Relaxed crystal structures

LiSbS2 (R-3), relaxed in r2SCAN+rVV10:
{"group": "R-3", "cell": {"a": 13.901, "c": 9.252}, "sites": [["Li", "18f", 0.0165, 0.4271, 0.1738], ["Sb", "18f", 0.0537, 0.8807, 0.8191], ["S", "18f", 0.003, 0.5784, 0.3393], ["S", "18f", 0.0491, 0.8711, 0.3204]]}
